Relaxed structures from a DFT study of a free-standing (001) film of 6 cation layers cut from monoclinic (P21/c) HfO2; with 2 × (O replaced by 2 F) on each face per 26 Å² cell

They can include metastable forms, forms that only their symmetry keeps from distorting, and reference structures, such as a clean host or a free molecule. Many lattices were held, and may come from another functional. Learned potentials proposed many of the starting structures, and made any amorphous part.

A film (8 F, 12 Hf and 20 O atoms), relaxed in r2SCAN+rVV10:
40
Lattice="5.0868 0 0 0 5.1829 0 0 0 31.1" pbc="T T F"
F 2.323 0.617 6.987
F 4.013 3.78 7.892
F 4.618 1.282 8.009
Hf 2.968 0.253 8.725
F 1.233 4.334 8.806
Hf 0.028 2.764 9.348
O 1.806 1.761 9.509
O 3.566 3.958 10.3
O 4.094 1.275 10.455
O 0.753 3.392 11.227
Hf 2.511 2.375 11.442
Hf 4.689 4.966 11.886
O 1.364 0.81 12.108
O 3.127 3.832 12.876
O 3.645 1.335 13.047
O 0.323 4.363 13.805
Hf 2.072 0.211 14.033
Hf 4.27 2.803 14.475
O 0.934 1.772 14.703
O 2.703 3.932 15.459
O 3.218 1.248 15.641
O 4.987 3.408 16.397
Hf 1.651 2.376 16.625
Hf 3.849 4.968 17.067
O 0.51 0.818 17.295
O 2.275 3.844 18.053
O 2.793 1.347 18.225
O 4.557 4.368 18.991
Hf 1.231 0.213 19.215
Hf 3.409 2.805 19.658
O 0.079 1.784 19.876
O 1.826 3.904 20.645
O 2.354 1.222 20.801
O 4.116 3.422 21.589
Hf 0.806 2.415 21.753
F 4.683 0.851 22.303
Hf 2.952 4.926 22.376
F 1.3 3.9 23.091
F 1.909 1.401 23.208
F 3.595 4.556 24.113
